Relaxed structures from a DFT study of Ti on Mo's site at the 1/2⟨111⟩ 71° mixed dislocation in Mo (Im-3m)

They can include metastable forms and reference structures, such as a clean host or a free molecule. Learned potentials proposed many of the starting structures, and made any amorphous part.

The defect in the dipole's cell (Mo608Ti), relaxed in PBEsol with the first 420 atoms held:
609
Lattice="37.2058 0 -0.4518 1.2365 31.0146 0.4354 0 0 8.1315" pbc="T T T"
Mo 36.503 13.11 -0.17
Mo 28.993 4.07 -0.117
Mo 36.82 4.25 -0.085
Mo 21.181 4.267 -0.144
Mo 25.13 6.333 -0.12
Mo 32.86 6.316 -0.112
Mo 17.371 6.608 -0.111
Mo 28.992 8.49 -0.117
Mo 36.648 8.634 -0.127
Mo 21.357 8.67 -0.1
Mo 32.789 10.741 -0.128
Mo 25.204 10.775 -0.101
Mo 28.992 12.929 -0.115
Mo 21.506 13.174 -0.055
Mo 13.905 9.036 0.001
Mo 17.725 11.089 -0.047
Mo 14.124 13.567 0.037
Mo 17.855 15.637 0.018
Mo 10.41 11.468 0.111
Mo 10.399 15.875 0.106
Mo 6.924 9.01 0.228
Mo 6.688 13.537 0.182
Mo 2.95 15.581 0.2
Mo 3.434 6.584 0.337
Mo 3.089 11.046 0.273
Mo 3.693 2.279 0.429
Mo 7.634 4.643 0.438
Mo 38.205 30.953 0.424
Mo 7.77 0.3 0.521
Mo 15.705 0.194 0.643
Mo 11.747 2.535 0.604
Mo 19.779 2.158 0.719
Mo 15.888 4.507 0.737
Mo 11.963 6.821 0.708
Mo 35.222 15.301 0.719
Mo 35.569 2.031 0.842
Mo 31.592 4.093 0.797
Mo 23.794 4.17 0.767
Mo 27.705 6.286 0.785
Mo 35.445 6.386 0.794
Mo 19.969 6.503 0.786
Mo 31.546 8.502 0.784
Mo 23.896 8.584 0.795
Mo 16.336 8.886 0.841
Mo 27.727 10.72 0.792
Mo 35.31 10.815 0.764
Mo 20.198 10.967 0.831
Mo 31.505 12.939 0.774
Mo 23.987 13.062 0.827
Mo 16.582 13.432 0.902
Mo 20.321 15.509 0.894
Mo 5.072 28.987 0.946
Mo 9.275 9.206 1.041
Mo 12.848 11.391 0.952
Mo 9.16 13.642 1.036
Mo 12.898 15.846 0.98
Mo 16.654 17.957 0.961
Mo 9.136 18.08 1.014
Mo 5.331 20.204 1.024
Mo 12.914 20.298 0.997
Mo 16.745 22.435 0.993
Mo 9.094 22.517 1.004
Mo 5.196 24.632 0.994
Mo 12.935 24.733 1.003
Mo 16.847 26.849 1.021
Mo 9.049 26.926 0.991
Mo 12.955 29.146 1.013
Mo 5.542 11.198 1.137
Mo 5.418 15.718 1.07
Mo 1.664 17.777 1.082
Mo 6.079 6.699 1.244
Mo 1.978 8.735 1.219
Mo 1.771 13.242 1.159
Mo 2.253 4.361 1.279
Mo 2.436 0.066 1.365
Mo 6.379 2.417 1.367
Mo 10.411 0.344 1.469
Mo 10.405 4.759 1.465
Mo 18.37 0.067 1.57
Mo 14.434 2.425 1.569
Mo 37.691 15.438 1.589
Mo 26.396 4.1 1.68
Mo 34.199 4.157 1.712
Mo 18.549 4.379 1.656
Mo 30.28 6.28 1.691
Mo 22.553 6.41 1.687
Mo 14.726 6.717 1.691
Mo 26.442 8.519 1.693
Mo 34.1 8.553 1.686
Mo 18.83 8.77 1.719
Mo 30.258 10.707 1.687
Mo 22.694 10.862 1.719
Mo 26.483 12.975 1.71
Mo 34.012 13.005 1.66
Mo 15.277 11.234 1.798
Mo 19.039 13.299 1.776
Mo 19.135 17.845 1.843
Mo 11.562 9.219 1.891
Mo 11.65 13.653 1.893
Mo 7.902 15.827 1.942
Mo 15.384 15.757 1.855
Mo 11.649 18.09 1.903
Mo 15.437 20.244 1.889
Mo 7.852 20.278 1.916
Mo 3.993 22.384 1.915
Mo 11.648 22.529 1.905
Mo 7.78 24.703 1.9
Mo 15.511 24.686 1.909
Mo 3.821 26.769 1.873
Mo 11.648 26.949 1.905
Mo 7.714 29.086 1.871
Mo 15.577 29.082 1.937
Mo 7.973 11.368 1.982
Mo 4.231 13.387 2.03
Mo 4.138 17.908 1.959
Mo 0.83 6.478 2.149
Mo 4.482 8.855 2.097
Mo 0.609 10.919 2.105
Mo 1.02 2.149 2.216
Mo 4.919 4.491 2.198
Mo 8.834 6.815 2.218
Mo 5.109 0.192 2.293
Mo 9.07 2.532 2.331
Mo 13.05 0.301 2.416
Mo 17.114 2.289 2.507
Mo 13.177 4.653 2.495
Mo 36.503 13.11 2.54
Mo 28.993 4.07 2.593
Mo 36.82 4.25 2.625
Mo 21.181 4.267 2.567
Mo 25.13 6.333 2.59
Mo 32.86 6.316 2.599
Mo 17.371 6.608 2.6
Mo 28.992 8.49 2.594
Mo 36.648 8.634 2.584
Mo 21.357 8.67 2.61
Mo 32.789 10.741 2.583
Mo 25.204 10.775 2.61
Mo 28.992 12.929 2.596
Mo 13.905 9.036 2.712
Mo 17.725 11.089 2.663
Mo 21.506 13.174 2.656
Mo 14.124 13.567 2.748
Mo 17.855 15.637 2.729
Mo 2.414 28.87 2.735
Mo 10.41 11.467 2.822
Mo 10.399 15.875 2.816
Mo 6.629 18.014 2.839
Mo 14.158 18.044 2.789
Mo 2.826 20.1 2.846
Mo 17.947 20.157 2.78
Mo 10.383 20.311 2.812
Mo 6.541 22.465 2.813
Mo 14.199 22.5 2.805
Mo 2.604 24.541 2.802
Mo 10.36 24.739 2.807
Mo 6.441 26.862 2.786
Mo 14.244 26.919 2.819
Mo 10.339 29.147 2.796
Mo 6.924 9.01 2.939
Mo 6.688 13.537 2.893
Mo 2.95 15.581 2.911
Mo 18.212 28.98 2.86
Mo 3.434 6.584 3.047
Mo 3.089 11.046 2.983
Mo 3.693 2.279 3.139
Mo 7.634 4.643 3.148
Mo 38.205 30.953 3.135
Mo 7.77 0.3 3.232
Mo 11.747 2.535 3.315
Mo 15.705 0.194 3.353
Mo 19.779 2.158 3.43
Mo 15.888 4.507 3.448
Mo 11.963 6.821 3.419
Mo 35.222 15.301 3.429
Mo 31.592 4.093 3.508
Mo 23.794 4.17 3.477
Mo 27.705 6.286 3.495
Mo 35.445 6.386 3.505
Mo 19.969 6.503 3.497
Mo 31.546 8.502 3.495
Mo 23.896 8.584 3.505
Mo 27.727 10.72 3.502
Mo 35.31 10.815 3.475
Mo 20.198 10.967 3.542
Mo 31.505 12.939 3.485
Mo 23.987 13.062 3.537
Mo 35.569 2.031 3.553
Mo 16.336 8.886 3.552
Mo 16.582 13.432 3.612
Mo 20.321 15.509 3.605
Mo 12.848 11.391 3.662
Mo 9.16 13.642 3.746
Mo 12.898 15.846 3.691
Mo 16.654 17.957 3.672
Mo 9.136 18.08 3.725
Mo 5.331 20.204 3.735
Mo 12.914 20.298 3.707
Mo 16.745 22.435 3.704
Mo 9.094 22.517 3.714
Mo 5.196 24.632 3.704
Mo 12.935 24.733 3.714
Mo 16.847 26.849 3.732
Mo 9.049 26.926 3.701
Mo 5.072 28.987 3.657
Mo 12.955 29.146 3.724
Mo 9.274 9.205 3.752
Mo 5.542 11.198 3.848
Mo 5.418 15.718 3.78
Mo 1.664 17.777 3.792
Mo 1.978 8.735 3.929
Mo 1.771 13.242 3.869
Mo 2.253 4.361 3.99
Mo 6.079 6.699 3.954
Mo 2.436 0.066 4.075
Mo 6.379 2.417 4.078
Mo 10.411 0.344 4.179
Mo 10.405 4.759 4.176
Mo 18.37 0.067 4.28
Mo 14.434 2.425 4.279
Mo 37.691 15.438 4.299
Mo 26.396 4.1 4.39
Mo 34.199 4.157 4.423
Mo 18.549 4.379 4.367
Mo 30.28 6.28 4.402
Mo 22.553 6.41 4.398
Mo 14.726 6.717 4.402
Mo 26.442 8.519 4.404
Mo 34.1 8.553 4.396
Mo 18.83 8.77 4.429
Mo 30.258 10.707 4.397
Mo 22.694 10.862 4.429
Mo 26.483 12.975 4.42
Mo 34.012 13.005 4.37
Mo 15.277 11.234 4.509
Mo 19.039 13.299 4.487
Mo 11.562 9.219 4.602
Mo 11.65 13.653 4.603
Mo 15.384 15.757 4.565
Mo 19.135 17.845 4.553
Mo 11.649 18.09 4.613
Mo 15.437 20.244 4.6
Mo 7.852 20.278 4.627
Mo 3.993 22.384 4.626
Mo 11.648 22.529 4.616
Mo 7.78 24.703 4.61
Mo 15.511 24.686 4.619
Mo 3.821 26.769 4.584
Mo 11.648 26.949 4.616
Mo 7.714 29.086 4.581
Mo 15.577 29.082 4.647
Mo 7.973 11.368 4.693
Mo 4.231 13.387 4.741
Mo 7.902 15.827 4.653
Mo 4.138 17.908 4.669
Mo 4.482 8.855 4.808
Mo 0.609 10.919 4.816
Mo 1.02 2.149 4.926
Mo 4.919 4.491 4.909
Mo 0.83 6.478 4.86
Mo 8.834 6.815 4.928
Mo 5.109 0.192 5.004
Mo 9.07 2.532 5.041
Mo 13.05 0.301 5.126
Mo 17.114 2.289 5.218
Mo 13.177 4.653 5.205
Mo 28.993 4.07 5.304
Mo 36.82 4.25 5.336
Mo 21.181 4.267 5.277
Mo 25.13 6.333 5.301
Mo 32.86 6.316 5.309
Mo 17.371 6.608 5.31
Mo 28.992 8.49 5.304
Mo 36.648 8.634 5.294
Mo 21.357 8.67 5.321
Mo 32.788 10.741 5.293
Mo 25.204 10.775 5.32
Mo 28.992 12.929 5.307
Mo 36.503 13.11 5.251
Mo 13.905 9.036 5.422
Mo 17.725 11.089 5.374
Mo 21.506 13.174 5.366
Mo 17.855 15.637 5.439
Mo 2.414 28.87 5.445
Mo 10.41 11.467 5.532
Mo 14.124 13.567 5.459
Mo 10.399 15.875 5.527
Mo 14.158 18.044 5.5
Mo 17.947 20.157 5.49
Mo 10.383 20.311 5.522
Mo 6.541 22.465 5.524
Mo 14.199 22.5 5.516
Mo 2.604 24.541 5.512
Mo 10.36 24.739 5.518
Mo 6.441 26.862 5.497
Mo 14.244 26.919 5.529
Mo 10.339 29.147 5.507
Mo 6.924 9.01 5.649
Mo 6.688 13.537 5.603
Mo 2.95 15.581 5.621
Mo 6.629 18.014 5.55
Mo 2.826 20.1 5.556
Mo 18.212 28.98 5.57
Mo 3.089 11.046 5.694
Mo 3.693 2.279 5.85
Mo 3.434 6.584 5.758
Mo 38.205 30.953 5.845
Mo 7.77 0.3 5.942
Mo 7.634 4.642 5.859
Mo 11.747 2.535 6.025
Mo 15.705 0.194 6.064
Mo 19.779 2.158 6.14
Mo 11.963 6.821 6.129
Mo 35.222 15.301 6.14
Mo 31.592 4.093 6.218
Mo 23.794 4.17 6.188
Mo 15.888 4.507 6.158
Mo 27.705 6.286 6.206
Mo 35.445 6.386 6.215
Mo 19.969 6.503 6.207
Mo 31.546 8.502 6.205
Mo 23.896 8.584 6.216
Mo 27.727 10.72 6.213
Mo 35.31 10.815 6.185
Mo 31.505 12.939 6.195
Mo 23.987 13.062 6.248
Mo 35.569 2.031 6.263
Mo 16.336 8.886 6.262
Mo 20.198 10.967 6.252
Mo 16.582 13.432 6.323
Mo 20.321 15.509 6.315
Mo 12.848 11.39 6.373
Mo 12.898 15.846 6.401
Mo 16.654 17.957 6.382
Mo 9.136 18.08 6.435
Mo 5.331 20.204 6.445
Mo 12.914 20.298 6.418
Mo 16.745 22.435 6.415
Mo 9.094 22.517 6.425
Mo 5.196 24.632 6.415
Mo 12.935 24.733 6.424
Mo 16.847 26.849 6.442
Mo 9.049 26.926 6.412
Mo 5.072 28.987 6.367
Mo 12.955 29.146 6.434
Mo 9.274 9.206 6.463
Mo 9.16 13.642 6.457
Mo 5.418 15.718 6.491
Mo 1.664 17.777 6.503
Mo 1.978 8.735 6.64
Mo 5.542 11.198 6.558
Mo 1.771 13.242 6.58
Mo 2.253 4.361 6.7
Mo 6.079 6.699 6.665
Mo 2.436 0.066 6.786
Mo 6.379 2.417 6.789
Mo 10.411 0.344 6.89
Mo 10.405 4.758 6.887
Mo 18.37 0.067 6.991
Mo 14.434 2.425 6.99
Mo 37.691 15.438 7.009
Mo 26.396 4.1 7.101
Mo 34.199 4.157 7.134
Mo 18.549 4.379 7.078
Mo 30.28 6.28 7.113
Mo 22.553 6.41 7.109
Mo 14.726 6.717 7.113
Mo 26.442 8.519 7.115
Mo 34.1 8.553 7.107
Mo 18.83 8.77 7.14
Mo 30.258 10.707 7.108
Mo 22.694 10.862 7.14
Mo 26.483 12.975 7.131
Mo 34.012 13.005 7.081
Mo 15.277 11.234 7.22
Mo 19.039 13.299 7.198
Mo 11.562 9.219 7.313
Mo 11.65 13.653 7.314
Mo 15.384 15.757 7.276
Mo 19.135 17.845 7.264
Mo 11.649 18.09 7.324
Mo 15.437 20.244 7.311
Mo 7.852 20.278 7.338
Mo 3.993 22.384 7.337
Mo 11.648 22.529 7.327
Mo 7.78 24.703 7.321
Mo 15.511 24.686 7.33
Mo 3.821 26.769 7.295
Mo 11.648 26.949 7.327
Mo 7.714 29.086 7.292
Mo 7.973 11.368 7.404
Mo 7.902 15.827 7.364
Mo 4.138 17.908 7.38
Mo 15.577 29.082 7.358
Mo 4.482 8.855 7.519
Mo 0.609 10.919 7.527
Mo 4.231 13.387 7.452
Mo 1.02 2.149 7.637
Mo 4.919 4.491 7.62
Mo 0.83 6.478 7.571
Mo 8.834 6.815 7.639
Mo 5.109 0.192 7.715
Mo 13.05 0.301 7.837
Mo 9.07 2.532 7.752
Mo 17.114 2.289 7.929
Mo 13.177 4.653 7.916
Mo 14.158 18.044 8.211
Mo 17.947 20.157 8.201
Mo 10.383 20.311 8.233
Mo 6.541 22.465 8.235
Mo 14.199 22.5 8.227
Mo 2.604 24.541 8.223
Mo 10.36 24.739 8.229
Mo 6.441 26.862 8.208
Mo 14.244 26.919 8.24
Mo 2.414 28.87 8.156
Mo 10.339 29.147 8.218
Mo 6.629 18.014 8.261
Mo 2.826 20.1 8.267
Mo 18.212 28.98 8.281
Mo 32.739 15.193 -0.154
Mo 25.064 1.936 -0.148
Mo 32.927 1.935 -0.082
Mo 25.256 15.261 -0.067
Mo 21.601 17.719 0.012
Mo 25.362 19.782 -0.01
Mo 21.81 22.249 0.07
Mo 25.9 24.3 0.093
Mo 22.093 26.639 0.133
Mo 26.209 28.589 0.217
Mo 22.272 30.952 0.219
Mo 30.254 26.29 0.312
Mo 30.231 30.673 0.322
Mo 34.264 28.604 0.423
Mo 34.57 24.32 0.546
Mo 35.097 19.822 0.651
Mo 31.358 21.828 0.747
Mo 27.685 1.873 0.775
Mo 27.742 15.171 0.808
Mo 31.479 17.378 0.752
Mo 27.787 19.621 0.836
Mo 24.059 17.586 0.886
Mo 24.301 22.129 0.948
Mo 20.442 20.052 0.958
Mo 1.457 22.283 1.022
Mo 20.673 24.515 1.002
Mo 24.752 26.51 1.048
Mo 1.184 26.657 0.961
Ti 28.733 24.177 1.085
Mo 20.862 28.861 1.069
Mo 24.938 30.822 1.147
Mo 28.894 28.484 1.187
Mo 32.871 30.719 1.268
Mo 33.016 26.379 1.356
Mo 36.95 28.741 1.361
Mo 37.551 19.973 1.515
Mo 37.208 24.435 1.452
Mo 22.428 2.039 1.639
Mo 33.952 17.484 1.606
Mo 33.713 22.011 1.557
Mo 30.302 1.872 1.703
Mo 30.242 15.144 1.682
Mo 30.231 19.55 1.679
Mo 22.785 15.381 1.77
Mo 26.516 17.45 1.751
Mo 22.915 19.928 1.835
Mo 26.733 21.985 1.791
Mo 19.283 22.349 1.889
Mo 23.264 24.409 1.903
Mo 19.46 26.752 1.932
Mo 27.463 26.371 2.015
Mo 23.529 28.729 1.991
Mo 27.591 30.714 2.083
Mo 31.578 28.492 2.176
Mo 35.533 30.828 2.207
Mo 31.819 24.215 2.288
Mo 35.726 26.53 2.302
Mo 36.158 22.163 2.402
Mo 36.41 17.632 2.469
Mo 32.666 19.655 2.515
Mo 25.064 1.937 2.561
Mo 32.926 1.933 2.628
Mo 32.738 15.194 2.557
Mo 25.256 15.261 2.644
Mo 28.992 17.363 2.606
Mo 29.066 21.793 2.605
Mo 21.602 17.719 2.722
Mo 25.364 19.786 2.7
Mo 21.809 22.249 2.781
Mo 25.918 24.302 2.803
Mo 18.089 24.609 2.812
Mo 22.092 26.639 2.843
Mo 26.211 28.585 2.926
Mo 22.271 30.952 2.928
Mo 30.24 26.261 3.034
Mo 30.231 30.675 3.032
Mo 34.265 28.605 3.134
Mo 34.565 24.321 3.256
Mo 35.097 19.822 3.361
Mo 27.685 1.873 3.486
Mo 27.743 15.171 3.519
Mo 31.481 17.377 3.462
Mo 27.793 19.621 3.547
Mo 31.363 21.821 3.455
Mo 24.058 17.585 3.597
Mo 20.443 20.052 3.668
Mo 24.301 22.132 3.661
Mo 1.456 22.284 3.732
Mo 20.67 24.516 3.713
Mo 1.183 26.657 3.672
Mo 28.674 24.198 3.82
Mo 24.751 26.509 3.761
Mo 20.863 28.86 3.78
Mo 28.897 28.484 3.898
Mo 24.936 30.826 3.857
Mo 32.873 30.721 3.98
Mo 33.019 26.383 4.068
Mo 36.949 28.741 4.072
Mo 37.551 19.973 4.226
Mo 37.207 24.435 4.163
Mo 22.429 2.037 4.349
Mo 33.953 17.484 4.316
Mo 33.714 22.01 4.269
Mo 30.301 1.874 4.413
Mo 30.242 15.143 4.392
Mo 30.232 19.551 4.388
Mo 22.785 15.381 4.48
Mo 26.516 17.448 4.46
Mo 22.914 19.929 4.545
Mo 26.73 21.981 4.501
Mo 19.283 22.348 4.599
Mo 23.268 24.41 4.612
Mo 19.459 26.753 4.642
Mo 27.461 26.369 4.72
Mo 23.528 28.731 4.699
Mo 27.591 30.715 4.793
Mo 31.573 28.487 4.884
Mo 35.535 30.829 4.917
Mo 31.818 24.21 4.992
Mo 35.725 26.53 5.012
Mo 36.157 22.164 5.112
Mo 36.41 17.632 5.18
Mo 32.666 19.654 5.227
Mo 25.064 1.937 5.273
Mo 32.927 1.933 5.34
Mo 32.738 15.194 5.268
Mo 28.992 17.363 5.317
Mo 29.075 21.78 5.314
Mo 25.256 15.26 5.354
Mo 21.601 17.719 5.433
Mo 25.362 19.783 5.41
Mo 21.809 22.25 5.492
Mo 25.907 24.301 5.518
Mo 18.088 24.609 5.523
Mo 22.093 26.639 5.555
Mo 26.209 28.589 5.64
Mo 22.271 30.953 5.64
Mo 30.241 26.262 5.744
Mo 30.232 30.673 5.744
Mo 34.264 28.606 5.847
Mo 34.565 24.32 5.967
Mo 35.098 19.821 6.072
Mo 27.685 1.872 6.196
Mo 27.742 15.171 6.229
Mo 31.481 17.375 6.173
Mo 31.363 21.826 6.168
Mo 24.058 17.584 6.307
Mo 27.786 19.619 6.254
Mo 20.443 20.052 6.378
Mo 24.304 22.128 6.368
Mo 1.457 22.283 6.443
Mo 20.67 24.515 6.423
Mo 1.184 26.657 6.383
Mo 28.683 24.184 6.473
Mo 24.75 26.516 6.467
Mo 20.863 28.86 6.49
Mo 28.891 28.485 6.605
Mo 24.937 30.823 6.567
Mo 32.875 30.724 6.688
Mo 33.018 26.378 6.774
Mo 36.95 28.741 6.781
Mo 37.551 19.973 6.937
Mo 37.209 24.435 6.873
Mo 33.952 17.484 7.028
Mo 33.714 22.012 6.981
Mo 30.301 1.873 7.124
Mo 22.429 2.038 7.06
Mo 30.241 15.144 7.104
Mo 30.228 19.554 7.1
Mo 22.785 15.381 7.191
Mo 26.516 17.448 7.171
Mo 26.734 21.987 7.213
Mo 22.914 19.928 7.256
Mo 19.283 22.349 7.31
Mo 23.274 24.41 7.323
Mo 27.473 26.345 7.433
Mo 19.46 26.752 7.353
Mo 23.527 28.73 7.411
Mo 27.591 30.716 7.504
Mo 31.571 28.482 7.597
Mo 35.534 30.828 7.628
Mo 31.805 24.215 7.708
Mo 35.725 26.529 7.723
Mo 36.159 22.163 7.822
Mo 36.41 17.632 7.89
Mo 32.664 19.654 7.937
Mo 28.99 17.364 8.027
Mo 29.075 21.77 8.016
Mo 18.088 24.609 8.233
